Relaxed structures from a DFT study of interstitial Fe in GaAl7N8 (Cm)

They can include metastable forms and reference structures, such as a clean host or a free molecule. Learned potentials proposed many of the starting structures, and made any amorphous part.

A periodic cell (Al56FeGa8N64, charge -2), relaxed in r2SCAN:
129
Lattice="-10.0192 -6.2314 0.0014 10.0192 -6.2314 -0.0014 -0.0004 -6.2314 10.7936" pbc="T T T"
Al 0.015 -9.383 0.008
Ga 5.006 -9.329 0.001
Al 0.016 -3.08 0.007
Ga 5.006 -3.134 0
Al -2.471 -10.901 0.899
N 0.634 -10.916 0.907
Al 2.526 -10.884 0.893
Al -7.493 -7.81 0.894
N -4.37 -7.764 0.912
Al -2.456 -7.794 0.893
N 5.675 -7.756 0.919
Al 7.548 -7.794 0.897
N -4.37 -4.699 0.912
Al -2.456 -4.669 0.893
N 5.675 -4.707 0.919
N 0.634 -1.546 0.907
Al 2.471 -7.682 0.962
Al 2.471 -4.781 0.962
N 0.611 -8.105 1.09
N 0.612 -4.357 1.092
Fe 0.763 -6.231 1.585
Al -4.96 -10.904 2.699
N -1.866 -10.898 2.696
Al 0.039 -10.9 2.688
N 3.132 -10.914 2.692
Al -9.98 -7.794 2.689
N -6.887 -7.78 2.693
Al -4.983 -7.792 2.69
N -1.945 -7.812 2.725
N 3.22 -7.841 2.733
Al 5.059 -7.79 2.698
N 8.154 -7.797 2.695
Al -4.983 -4.671 2.69
N -1.945 -4.651 2.725
N 3.22 -4.623 2.733
Al -0.057 -7.889 2.806
Al -0.057 -4.573 2.806
Al 2.454 -6.231 3.424
Al -2.448 -12.463 3.587
N 0.611 -12.463 3.586
Al 2.514 -12.463 3.575
Al -7.469 -9.35 3.589
Al -2.516 -9.36 3.6
N 0.651 -9.396 3.629
N 5.627 -9.352 3.604
N -4.392 -9.342 3.605
Al 2.551 -9.344 3.588
Al 7.504 -9.334 3.599
N -4.379 -6.232 3.558
Al -2.479 -6.232 3.607
N 5.693 -6.232 3.553
N 0.651 -3.067 3.629
N 0.536 -6.231 3.692
N 3.041 -6.232 5.339
Ga 0.003 -15.584 5.416
N -1.881 -12.463 5.394
Al 0.029 -12.463 5.382
N 3.059 -12.463 5.384
N 3.121 -9.351 5.4
N -6.898 -9.344 5.401
Al -5.003 -9.349 5.389
N -1.955 -9.349 5.4
Ga 0.003 -9.342 5.416
Al 5.016 -9.345 5.388
N 8.065 -9.346 5.399
Ga -5.007 -6.231 5.387
N -1.914 -6.232 5.421
Al 0.002 -6.231 5.43
Ga 4.981 -6.231 5.357
Al -2.507 -14.014 6.287
N 0.628 -13.998 6.286
Al 2.518 -14.028 6.291
Al -7.507 -10.914 6.274
N -4.395 -10.879 6.306
Al -2.507 -10.912 6.287
N 0.628 -10.928 6.287
Al 2.518 -10.898 6.29
N 5.63 -10.869 6.312
Al 7.518 -10.906 6.304
N -4.39 -7.824 6.313
Al -2.501 -7.789 6.306
N 0.619 -7.759 6.341
Al 2.512 -7.78 6.273
N 5.624 -7.815 6.304
N 0.619 -4.704 6.34
Al 0.001 -14.049 8.033
Al 0.001 -10.876 8.033
N -1.902 -14.022 8.074
N 3.131 -14.03 8.072
Al -9.998 -10.905 8.105
N -6.911 -10.897 8.084
Al -5.02 -10.896 8.081
N -1.902 -10.905 8.074
N 3.131 -10.896 8.072
Al 5.024 -10.905 8.092
N 8.14 -10.904 8.091
Al -4.996 -7.79 8.093
N -1.879 -7.791 8.092
Al 0.021 -7.789 8.104
N 3.108 -7.798 8.083
Al 4.999 -7.799 8.079
N 0.659 -12.463 8.709
Al -2.555 -12.463 8.94
N -4.376 -9.349 8.944
N 5.643 -9.345 8.943
N 0.64 -6.231 8.949
Al -2.485 -15.58 8.988
N 0.6 -15.574 8.981
Al 2.51 -15.562 8.997
Al -7.479 -12.463 8.99
N -4.443 -12.463 8.96
Al 2.554 -12.463 8.972
N 5.655 -12.463 8.957
Al 7.538 -12.463 8.976
N 0.6 -9.351 8.98
Al 2.509 -9.363 8.997
Al -2.485 -9.347 8.988
Ga -0.044 -12.463 10.455
N -2.022 -12.463 10.714
N 3.241 -12.463 10.699
N -1.898 -15.594 10.774
N 3.067 -15.548 10.789
Ga -10.004 -12.463 10.784
N -6.887 -12.463 10.789
Al -4.978 -12.463 10.788
Al 5.081 -12.463 10.771
N 8.08 -12.463 10.778
N 3.067 -9.378 10.788
N -1.897 -9.332 10.774

A periodic cell (Al56FeGa8N64, charge -1, atomic moments summing to 1.1 μB), relaxed in r2SCAN:
129
Lattice="-10.0192 -6.2314 0.0014 10.0192 -6.2314 -0.0014 -0.0004 -6.2314 10.7936" pbc="T T T"
Ga -0.005 -12.456 0.022
N -1.899 -9.346 0.009
Al 0.013 -9.345 0.009
N -6.907 -6.223 0.019
Al -5.008 -6.227 0.007
N -1.956 -6.232 0.004
Ga 0.001 -6.222 0.002
Al 0.011 -3.113 0.001
N 3.052 -3.12 0.009
Ga 5.001 -3.119 -0.001
Al -2.506 -10.905 0.902
N 0.621 -10.88 0.91
Al 2.513 -10.895 0.923
Al -7.503 -7.782 0.913
N -4.406 -7.758 0.919
Al -2.519 -7.792 0.9
N 0.619 -7.805 0.904
Al 2.519 -7.783 0.884
N 5.664 -7.759 0.892
Al 7.542 -7.795 0.894
N -4.392 -4.703 0.924
Al -2.501 -4.669 0.907
Al 2.512 -4.687 0.915
N 5.623 -4.708 0.918
N 0.619 -4.629 0.916
N 0.622 -1.592 0.923
N 3.216 -7.779 2.606
N -1.904 -10.913 2.688
Al 0.002 -10.922 2.673
N 3.13 -10.895 2.711
Al 5.015 -10.898 2.705
Al -10.005 -7.795 2.696
N -6.906 -7.783 2.706
Al -5.01 -7.785 2.702
N -1.941 -7.795 2.689
Al -0.051 -7.792 2.66
Al 5.067 -7.788 2.672
N 8.134 -7.798 2.694
N -1.898 -4.666 2.695
Al 0.007 -4.658 2.696
N 3.115 -4.694 2.704
Al 5.005 -4.689 2.697
N 0.649 -9.397 3.389
N 5.666 -6.233 3.55
Al -2.472 -12.467 3.591
N 0.595 -12.475 3.591
Al 2.504 -12.447 3.594
Al -7.486 -9.359 3.598
N -4.436 -9.354 3.586
Al -2.536 -9.362 3.575
Al 2.541 -9.271 3.591
N 5.627 -9.344 3.597
Al 7.519 -9.349 3.591
Al 2.506 -6.306 3.583
N -4.387 -6.229 3.56
Al -2.491 -6.226 3.598
N 0.582 -6.173 3.567
N 0.636 -3.105 3.552
Fe 0.933 -7.915 4.74
Ga 0 -15.55 5.383
Ga -4.987 -12.466 5.382
N -1.903 -12.478 5.4
Al 0.005 -12.503 5.391
N 3.056 -12.462 5.396
Ga 5.01 -12.458 5.398
Ga -0.182 -9.572 5.413
Al -4.995 -9.354 5.399
N -2.093 -9.414 5.401
N 3.162 -9.364 5.432
N -6.902 -9.341 5.399
Al 5.038 -9.348 5.402
N 8.064 -9.343 5.394
N -1.961 -6.203 5.414
N 3.118 -6.199 5.388
Al -0.079 -6.115 5.457
Al -2.495 -14.025 6.309
N 0.621 -13.992 6.327
Al 2.514 -14.024 6.297
Al -2.554 -10.957 6.328
Al -7.511 -10.903 6.294
N -4.419 -10.886 6.34
Al 2.508 -10.893 6.297
N 5.626 -10.871 6.333
Al 7.501 -10.889 6.318
N -4.398 -7.822 6.32
Al -2.496 -7.794 6.301
N 5.641 -7.821 6.332
N 0.613 -4.621 6.332
N 0.609 -11.031 6.354
Al 2.602 -7.75 6.361
N 0.75 -7.447 6.545
Al 0.017 -17.134 8.112
Al -4.975 -14.025 8.119
N -1.894 -14.018 8.105
Al 0.009 -14.017 8.102
N 3.114 -14.025 8.093
N -6.917 -10.904 8.101
Al -5.022 -10.911 8.109
N -1.901 -10.916 8.104
Al 0 -10.913 8.117
N 3.109 -10.899 8.1
Al 5.007 -10.9 8.1
N 8.13 -10.908 8.102
Al -5.005 -7.791 8.095
N -1.899 -7.79 8.102
Al 0.012 -7.751 8.146
N 3.168 -7.793 8.158
Al -2.474 -15.584 9.002
N 0.593 -15.568 9.003
Al 2.493 -15.58 8.984
Al -7.501 -12.461 9.01
N -4.405 -12.459 9.006
Al -2.508 -12.464 9.002
N 0.628 -12.464 8.965
Al 2.523 -12.461 8.987
N 5.605 -12.461 8.988
Al 7.509 -12.464 8.986
N -4.386 -9.351 8.952
N 5.654 -9.357 8.966
Al -2.49 -9.349 8.991
N 0.598 -9.347 9.001
Al 2.503 -9.345 8.998
N 0.628 -6.202 9.021
N 3.056 -15.581 10.776
N 3.116 -12.457 10.777
Al 5.02 -12.466 10.788
N 8.061 -12.461 10.788
N -1.895 -9.354 10.789
Ga -5.011 -9.346 10.79

A periodic cell (Al56FeGa8N64, charge +1, atomic moments summing to 2.9 μB), relaxed in r2SCAN:
129
Lattice="-10.0192 -6.2314 0.0014 10.0192 -6.2314 -0.0014 -0.0004 -6.2314 10.7936" pbc="T T T"
N -1.901 -9.348 0.007
Al 0.006 -9.347 0.003
N 3.053 -9.347 0
N -6.912 -6.234 0.004
N 3.107 -6.229 0.003
Al -2.503 -10.89 0.911
N 0.621 -10.871 0.93
Al 2.516 -10.907 0.909
Al -7.496 -7.781 0.908
N -4.4 -7.756 0.927
Al -2.503 -7.805 0.911
N 0.621 -7.823 0.929
Al 2.516 -7.787 0.909
N 5.609 -7.752 0.921
Al 7.467 -7.723 0.866
N -4.41 -4.71 0.922
Al -2.552 -4.74 0.867
Al 2.524 -4.682 0.907
N 5.619 -4.705 0.925
N 0.614 -4.641 0.929
N 0.614 -1.589 0.928
Fe -1.006 -3.116 1.799
Al -5.008 -10.905 2.706
N -1.895 -10.895 2.706
Al 0.005 -10.876 2.704
N 3.127 -10.903 2.701
N -6.917 -7.781 2.708
Al -5.009 -7.789 2.706
N -1.894 -7.8 2.706
Al 0.006 -7.819 2.704
N 3.126 -7.792 2.701
Al 5.016 -7.785 2.706
N 8.116 -7.75 2.727
Al -5.003 -4.678 2.707
N -1.903 -4.713 2.728
N 3.102 -4.682 2.707
Al 0.118 -13.894 2.781
Al 0.118 -4.8 2.781
Al -2.498 -12.436 3.616
N 0.637 -12.39 3.642
Al 2.539 -12.438 3.611
Al -7.48 -9.347 3.609
N -4.424 -9.347 3.603
Al -2.517 -9.347 3.601
N 0.639 -9.348 3.567
Al 2.533 -9.347 3.6
N 5.594 -9.347 3.607
Al -2.498 -6.259 3.615
N 0.637 -6.304 3.642
Al 2.539 -6.256 3.611
N -4.388 -6.236 3.569
N 5.631 -6.226 3.568
N 0.626 -3.116 3.567
Al 7.46 -9.347 3.675
Ga 0.002 -15.578 5.42
Ga -5.006 -12.461 5.412
N -1.896 -12.457 5.406
N 3.067 -12.463 5.406
Ga 5.014 -12.464 5.411
Al 0.009 -12.449 5.425
N -6.909 -9.347 5.405
Al -5.002 -9.347 5.408
N -1.951 -9.347 5.397
Ga 0.004 -9.347 5.398
N 3.11 -9.347 5.404
Al 5.008 -9.347 5.413
N 8.073 -9.347 5.422
N -1.896 -6.238 5.406
Al 0.009 -6.246 5.425
N 3.067 -6.232 5.406
Al -2.494 -14.01 6.315
N 0.62 -13.984 6.324
Al 2.515 -14.023 6.308
Al -7.504 -10.903 6.309
N -4.39 -10.87 6.327
Al -2.5 -10.903 6.306
N 0.627 -10.933 6.321
Al 2.518 -10.903 6.307
N 5.636 -10.871 6.321
Al 7.525 -10.915 6.314
N -4.39 -7.823 6.327
Al -2.5 -7.791 6.306
N 0.627 -7.761 6.321
Al 2.518 -7.792 6.308
N 5.636 -7.822 6.32
N 0.619 -4.71 6.324
Al 0.006 -17.136 8.104
Al -4.993 -14.019 8.098
N -1.893 -14.018 8.102
Al 0.006 -14.021 8.104
N 3.111 -14.025 8.101
Al 5.009 -14.022 8.1
N -6.908 -10.901 8.102
Al -5.01 -10.903 8.102
N -1.889 -10.909 8.096
Al 0.008 -10.92 8.078
N 3.131 -10.908 8.096
Al 5.026 -10.907 8.097
N 8.126 -10.909 8.1
N -1.889 -7.786 8.096
Al 0.008 -7.775 8.078
N 3.131 -7.787 8.096
N 0.641 -9.347 8.914
Al -2.482 -15.579 8.998
N 0.595 -15.578 8.998
Al 2.499 -15.579 8.992
Al -7.491 -12.464 8.994
N -4.411 -12.46 8.996
Al -2.51 -12.466 8.982
N 0.631 -12.46 8.958
Al 2.529 -12.463 8.993
N 5.608 -12.465 8.995
Al 7.51 -12.46 8.98
N -4.385 -9.347 8.955
Al -2.497 -9.347 8.968
Al 2.543 -9.348 8.963
N 5.638 -9.347 8.959
N 0.631 -6.234 8.957
Al 0.129 -9.347 10.649
N -1.908 -9.348 10.749
Ga 0 -18.678 10.787
Al -5.013 -12.469 10.789
N -1.952 -12.487 10.782
Ga 0 -12.478 10.787
Al 5.006 -12.456 10.787
N 8.068 -12.439 10.78
Ga -5.019 -9.347 10.785
N 3.041 -9.347 10.788
Ga 5.009 -9.347 10.791

A periodic cell (Al56FeGa8N64, charge +3, atomic moments summing to 1 μB), relaxed in r2SCAN:
129
Lattice="-10.0192 -6.2314 0.0014 10.0192 -6.2314 -0.0014 -0.0004 -6.2314 10.7936" pbc="T T T"
Ga -4.969 -9.347 0.004
N -1.912 -9.347 0.009
N -1.935 -6.216 0.01
N 8.084 -6.247 0.009
N -1.899 -3.116 0.004
N 2.996 -3.115 0.073
Al -7.368 -7.592 0.791
Al 2.652 -4.87 0.79
Al -2.499 -10.906 0.911
N 0.617 -10.88 0.931
Al 2.512 -10.864 0.909
Al -2.499 -7.788 0.911
N 0.617 -7.814 0.931
Al 2.512 -7.831 0.909
N 5.638 -7.771 0.933
Al 7.512 -7.801 0.912
N -4.419 -7.742 0.918
N -4.382 -4.692 0.934
Al -2.507 -4.661 0.913
N 5.6 -4.72 0.916
N 0.686 -4.576 0.966
N 0.686 -1.656 0.965
Fe 1.754 -3.116 1.805
Al -0.056 -13.955 2.748
Al -4.985 -10.901 2.7
N -1.917 -10.901 2.704
Al -0.015 -10.889 2.71
N 3.106 -10.918 2.696
Al 5.007 -10.903 2.703
N -6.972 -7.848 2.664
Al -4.985 -7.793 2.7
N -1.917 -7.794 2.704
Al -0.014 -7.806 2.71
N 3.106 -7.777 2.697
Al 5.007 -7.791 2.703
N 8.109 -7.792 2.708
N -1.91 -4.672 2.709
Al -0.056 -4.74 2.748
N 3.048 -4.615 2.664
N 0.697 -3.116 3.491
Al -2.511 -12.453 3.61
N 0.586 -12.447 3.606
Al 2.473 -12.439 3.608
N -4.452 -9.347 3.61
Al -2.516 -9.347 3.604
N 0.623 -9.347 3.561
Al 2.518 -9.347 3.605
N 5.595 -9.347 3.6
Al 7.486 -9.347 3.599
Al 2.473 -6.255 3.608
N -4.414 -6.241 3.558
Al -2.511 -6.242 3.609
N 0.586 -6.247 3.605
N 5.605 -6.222 3.557
Al -7.347 -9.347 3.826
Ga -0.001 -15.578 5.448
Ga -5.004 -12.466 5.41
N -1.899 -12.467 5.397
Al 0 -12.453 5.411
N 3.058 -12.472 5.389
Ga 5.015 -12.459 5.408
N -1.959 -9.347 5.397
Ga -0.002 -9.347 5.399
N 3.109 -9.347 5.4
Al 5.012 -9.347 5.401
N 8.091 -9.347 5.381
N -1.899 -6.228 5.397
Al 0 -6.241 5.41
N 3.058 -6.223 5.389
N -6.847 -9.347 5.527
Al -4.935 -9.347 5.454
Al -2.496 -14.015 6.305
N 0.634 -13.988 6.314
Al 2.527 -14.002 6.342
Al -7.493 -10.924 6.343
N -4.37 -10.888 6.331
Al -2.483 -10.914 6.31
N 0.625 -10.937 6.32
Al 2.516 -10.898 6.303
N 5.632 -10.866 6.32
Al 7.523 -10.911 6.303
N -4.37 -7.806 6.331
Al -2.483 -7.781 6.31
N 0.625 -7.756 6.32
Al 2.516 -7.796 6.303
N 5.632 -7.827 6.32
N 0.634 -4.706 6.314
Al 0.008 -17.132 8.102
Al -4.991 -14.017 8.099
N -1.885 -14.02 8.099
Al 0.009 -14.025 8.102
N 3.134 -14.03 8.102
N -6.886 -10.897 8.104
Al -4.984 -10.902 8.102
N -1.879 -10.907 8.102
Al 0.009 -10.908 8.085
N 3.122 -10.901 8.112
Al 5.028 -10.908 8.098
N 8.134 -10.906 8.097
Al -4.984 -7.791 8.102
N -1.879 -7.788 8.102
Al 0.009 -7.786 8.085
N 3.122 -7.793 8.112
Al -2.482 -15.579 8.992
N 0.603 -15.578 8.999
Al 2.511 -15.579 8.99
N -4.387 -12.462 8.989
Al -2.491 -12.459 8.98
N 0.643 -12.456 8.966
Al 2.539 -12.486 8.956
N 5.632 -12.463 8.988
Al 7.529 -12.467 8.978
Al -7.48 -12.44 8.957
N -4.374 -9.347 8.962
Al -2.487 -9.347 8.981
N 0.601 -9.347 8.982
Al 2.487 -9.347 8.97
N 5.625 -9.347 8.97
N 0.643 -6.239 8.966
N 3.164 -12.574 10.736
N -6.855 -12.352 10.737
Al -0.045 -9.348 10.716
Ga -0.002 -18.657 10.772
Al -0.002 -15.578 10.791
N 3.063 -15.579 10.787
Ga -0.002 -12.5 10.772
Al 5.072 -12.508 10.769
Al -4.948 -12.418 10.771
Ga -5.005 -9.347 10.789

A periodic cell (Al28FeGa4N32, charge +2), relaxed in r2SCAN:
65
Lattice="-5.0094 -6.2314 -5.3961 5.0094 -6.2314 5.3961 -5.0098 -6.2314 5.3975" pbc="T T T"
Al -4.988 -7.795 -2.653
Al -2.409 -3.296 -1.907
N -4.392 -9.367 -1.825
Al -2.503 -9.315 -1.804
Al -2.53 -6.269 -1.809
N -4.428 -6.22 -1.789
Al -5.074 -12.419 0.02
N -6.996 -9.358 0.041
N -1.928 -9.358 -0.008
Al -0.025 -9.351 -0.013
Ga -5.044 -9.347 0.007
N -1.985 -6.229 -0.013
Ga -0.039 -6.237 -0.023
N -1.982 -3.063 -0.025
Al -0.021 -3.109 -0.003
Al -7.554 -10.939 0.877
N -4.415 -10.933 0.915
Al -2.539 -10.899 0.902
N 0.568 -10.884 0.919
N -4.442 -7.764 0.933
Al -2.542 -7.797 0.89
N 0.575 -7.822 0.898
Al -2.537 -4.68 0.901
N 0.562 -4.643 0.916
N 0.559 -1.593 0.934
N -6.889 -11.011 2.641
Al -0.071 -7.795 2.634
N -6.918 -14.02 2.673
Al -5.02 -14.024 2.695
Al -4.994 -10.944 2.685
N -1.92 -10.902 2.702
Al -0.021 -10.908 2.703
Al -5.036 -7.789 2.709
N -1.944 -7.797 2.685
N -1.919 -4.674 2.701
Al -0.022 -4.671 2.701
N -1.868 -14.029 2.824
N -4.383 -12.48 3.549
Al 2.575 -6.049 3.488
N -4.419 -15.57 3.589
Al -2.524 -15.6 3.642
Al -2.498 -12.448 3.643
N -4.48 -9.36 3.589
Al -2.563 -9.344 3.571
N 0.644 -9.316 3.569
N 0.616 -6.269 3.605
N -4.44 -6.226 3.554
Al -2.534 -6.24 3.578
Fe 1.74 -7.79 4.495
N -1.932 -12.456 5.439
Al -0.023 -12.472 5.408
Ga -0.087 -9.414 5.418
N -2.007 -9.338 5.367
N 2.975 -6.284 5.367
N -1.943 -6.247 5.372
Ga 4.983 -6.244 5.392
Al -2.556 -14.019 6.305
Al -2.551 -10.886 6.272
N 0.597 -10.947 6.314
Al -2.547 -7.787 6.29
N 0.633 -7.765 6.27
Al 2.581 -7.79 6.516
N -1.877 -10.81 8.034
Al 0.017 -10.878 8.084
N -1.983 -14.017 8.163

A periodic cell (Al28FeGa4N32, charge +2), relaxed in r2SCAN:
65
Lattice="-5.0094 -6.2314 -5.3961 5.0094 -6.2314 5.3961 -5.0098 -6.2314 5.3975" pbc="T T T"
Al -4.926 -7.987 -2.616
N -4.494 -6.245 -1.897
N -4.352 -9.466 -1.805
Al -2.465 -9.39 -1.814
Al -2.53 -6.246 -1.844
Al -2.465 -3.103 -1.814
N -1.928 -12.478 0.016
N -7.011 -9.368 -0.03
Ga -5.054 -9.394 -0.002
N -1.908 -9.36 -0.022
N -1.997 -6.247 -0.044
Ga -0.039 -6.248 -0.018
N -1.91 -3.133 -0.022
Al -0.02 -3.141 -0.022
N -4.417 -7.786 0.846
N -4.429 -10.962 0.918
Al -7.535 -10.934 0.879
Al -2.561 -10.868 0.858
N 0.538 -10.944 0.921
Al -2.522 -7.808 0.861
N 0.596 -7.84 0.899
Al -2.521 -4.687 0.861
N 0.596 -4.657 0.902
N 0.537 -1.553 0.922
Fe -0.761 -12.478 1.768
Al -5.013 -7.827 2.615
N -6.956 -14.04 2.675
Al -5.046 -14.028 2.687
N -1.868 -14.004 2.668
N -6.956 -10.916 2.674
Al -5.047 -10.929 2.687
N -1.867 -10.947 2.664
N -1.898 -7.825 2.655
Al -0.004 -7.774 2.673
N -1.899 -4.67 2.656
Al -0.005 -4.719 2.674
Al 0.083 -10.736 2.778
N -4.337 -6.247 3.383
N -4.423 -12.479 3.545
Al -2.45 -6.248 3.523
N -4.431 -15.595 3.563
Al -2.531 -15.602 3.561
Al -2.557 -12.477 3.637
N -4.433 -9.364 3.565
Al -2.533 -9.356 3.562
N 0.657 -9.258 3.593
N 0.589 -6.247 3.591
Al 2.492 -6.247 3.567
Ga -4.916 -6.249 5.109
Al -5.029 -15.589 5.374
N -1.929 -12.48 5.39
Al -0.038 -12.479 5.365
N -2.002 -9.357 5.367
Ga -0.046 -9.332 5.396
N -1.945 -6.247 5.357
Al -0.025 -6.247 5.382
N 0.593 -10.939 6.242
Al -2.525 -14.032 6.288
Al -2.525 -10.926 6.285
Al 2.448 -7.855 6.255
Al -2.526 -7.791 6.276
N 0.581 -7.762 6.314
Al -0.005 -10.899 8.011
N -1.892 -14.021 8.077
N -1.894 -10.934 8.075

A periodic cell (Al28FeGa4N32, charge -1, atomic moments summing to 1 μB), relaxed in r2SCAN:
65
Lattice="-5.0094 -6.2314 -5.3961 5.0094 -6.2314 5.3961 -5.0098 -6.2314 5.3975" pbc="T T T"
Al -4.995 -7.804 -2.697
N -4.3 -6.314 -1.853
N -4.377 -9.358 -1.84
Al -2.484 -9.331 -1.801
Al -2.451 -6.239 -1.809
Al -2.427 -3.107 -1.811
N -6.914 -12.425 0.013
Ga -0.02 -12.446 0.014
N -6.969 -9.357 0.007
Al -0.003 -9.358 0.019
Ga -5.019 -9.32 -0.005
N -1.906 -9.331 -0.01
N -1.924 -6.221 -0.008
N -1.876 -3.112 0.003
Al -7.521 -10.894 0.923
N -4.406 -10.928 0.89
Al -2.515 -10.9 0.862
N 0.611 -10.873 0.946
Al -2.508 -7.766 0.88
N 0.596 -7.827 0.918
N -4.396 -7.724 0.892
Al -2.437 -4.671 0.927
N 0.587 -1.569 0.923
N 0.538 -4.647 0.954
N -1.928 -10.922 2.583
N -6.872 -14.021 2.709
Al -4.998 -14.039 2.689
N -1.89 -14.044 2.696
N -6.88 -10.91 2.697
Al -4.994 -10.905 2.673
Al 0.004 -7.797 2.699
Al -5.028 -7.737 2.662
N -1.903 -7.744 2.669
N -1.889 -4.659 2.739
Al -0.019 -4.676 2.737
Al 0.02 -10.933 2.776
N -4.406 -12.471 3.536
N -4.493 -9.31 3.55
N 0.722 -9.306 3.506
Al -2.63 -9.243 3.514
N -4.416 -15.58 3.614
Al -2.515 -15.576 3.607
Al -2.528 -12.505 3.563
N -4.384 -6.227 3.581
Al -2.493 -6.214 3.61
N 0.588 -6.236 3.598
Al 2.49 -6.244 3.591
Fe -1.531 -10.736 4.578
Al 0.019 -12.387 5.325
N -1.939 -12.562 5.423
Ga -4.996 -12.474 5.386
Ga 0.088 -9.368 5.385
Al -4.977 -9.332 5.39
Al -0.002 -6.237 5.397
N 3.043 -6.241 5.374
N -2.08 -9.191 5.458
Al -2.522 -14.04 6.307
N 0.635 -7.758 6.314
Al 2.528 -7.796 6.295
Al -2.532 -7.709 6.343
N 0.72 -10.952 6.392
Al -2.613 -10.915 6.411
N -1.892 -13.999 8.086
N -1.898 -10.91 8.138
Al 0.015 -10.909 8.105

A periodic cell (Al56FeGa8N64, charge +1, atomic moments summing to 2.9 μB), relaxed in r2SCAN:
129
Lattice="-10.0192 -6.2314 0.0014 10.0192 -6.2314 -0.0014 -0.0004 -6.2314 10.7936" pbc="T T T"
N -6.913 -6.232 0.004
N 3.1 -6.232 -0.001
Al 5.019 -6.231 0.001
N 8.063 -6.231 0
Ga -0.002 0 -0.001
Al -2.503 -10.914 0.911
N 0.618 -10.875 0.929
Al 2.514 -10.91 0.909
Al -2.561 -7.863 0.864
Al -7.506 -7.784 0.91
N -4.417 -7.764 0.923
N 0.622 -7.835 0.933
Al 2.527 -7.794 0.91
N 5.619 -7.757 0.926
Al 7.516 -7.78 0.91
N -4.417 -4.698 0.922
Al 2.527 -4.669 0.909
N 5.619 -4.705 0.926
Al -2.561 -4.6 0.864
N 0.622 -4.627 0.933
N 0.618 -1.587 0.928
Fe -1.004 -6.231 1.761
Al 0.006 -13.995 2.703
Al -5.006 -10.908 2.707
N -1.895 -10.907 2.705
Al 0.005 -10.931 2.704
N 3.123 -10.914 2.701
Al 5.012 -10.904 2.705
N -6.897 -7.781 2.702
Al -5.008 -7.789 2.707
N -1.9 -7.829 2.725
N 3.106 -7.791 2.708
Al 5.013 -7.786 2.706
N 8.125 -7.787 2.704
N 3.106 -4.673 2.708
N -1.9 -4.633 2.725
Al 0.107 -7.918 2.779
Al 0.107 -4.545 2.78
Al -2.491 -12.463 3.606
N 0.603 -12.463 3.604
Al 2.505 -12.463 3.596
Al -2.521 -9.371 3.608
N 0.668 -9.422 3.607
Al 2.56 -9.37 3.614
Al -7.459 -9.325 3.615
N -4.42 -9.35 3.604
N 5.6 -9.344 3.603
Al 7.498 -9.324 3.607
N -4.395 -6.231 3.571
N 0.593 -6.231 3.6
Al 2.514 -6.231 3.601
N 5.631 -6.231 3.565
N 0.668 -3.041 3.608
Al -2.536 -6.231 3.676
Ga -0.003 -15.565 5.425
Ga -5.011 -12.462 5.406
N -1.895 -12.463 5.402
Al 0.012 -12.462 5.398
N 3.054 -12.463 5.4
Ga 4.999 -12.462 5.413
N -1.953 -9.352 5.401
Ga -0.003 -9.36 5.425
N -6.898 -9.347 5.411
Al -4.997 -9.347 5.41
N 3.121 -9.347 5.41
Al 5.022 -9.346 5.409
N 8.066 -9.342 5.4
N -1.895 -6.231 5.424
Al 0.008 -6.231 5.416
N 3.053 -6.231 5.398
Al -2.502 -14.012 6.306
N 0.626 -13.984 6.32
Al 2.519 -14.026 6.306
Al -7.505 -10.901 6.308
N -4.392 -10.873 6.326
Al -2.502 -10.914 6.305
N 0.626 -10.94 6.32
Al 2.519 -10.9 6.306
N 5.635 -10.873 6.321
Al 7.524 -10.902 6.314
N -4.384 -7.82 6.322
Al -2.496 -7.792 6.315
N 0.618 -7.76 6.322
Al 2.514 -7.793 6.307
N 5.628 -7.82 6.324
N 0.618 -4.702 6.322
N -1.889 -14.016 8.096
Al 0.005 -14.036 8.075
N 3.13 -14.032 8.095
Al -10.014 -10.91 8.104
N -6.909 -10.9 8.101
Al -5.011 -10.903 8.1
N -1.889 -10.909 8.096
Al 0.005 -10.89 8.075
N 3.13 -10.894 8.095
Al 5.026 -10.898 8.097
N 8.126 -10.91 8.1
Al -4.993 -7.796 8.098
N -1.894 -7.784 8.101
Al 0.005 -7.784 8.103
N 3.11 -7.794 8.1
Al 5.008 -7.791 8.099
N 0.676 -12.463 8.87
Al -2.483 -15.582 8.985
N 0.594 -15.576 8.994
Al 2.501 -15.579 8.989
Al -7.494 -12.463 8.996
N -4.421 -12.463 8.99
Al -2.525 -12.463 8.968
Al 2.577 -12.463 8.966
N 5.602 -12.463 8.995
Al 7.51 -12.463 8.993
N -4.376 -9.35 8.959
Al -2.483 -9.344 8.985
N 0.595 -9.349 8.993
Al 2.501 -9.347 8.989
N 5.643 -9.343 8.957
N 0.629 -6.231 8.961
Ga 0.149 -12.463 10.635
N -1.9 -15.601 10.787
Al 0.006 -15.594 10.792
N 3.05 -15.578 10.791
Ga 4.995 -15.569 10.783
Al -5.012 -12.462 10.788
N -1.992 -12.463 10.758
Ga 4.995 -9.356 10.783
N -1.899 -9.325 10.787
Al 0.006 -9.331 10.791
N 3.05 -9.348 10.791
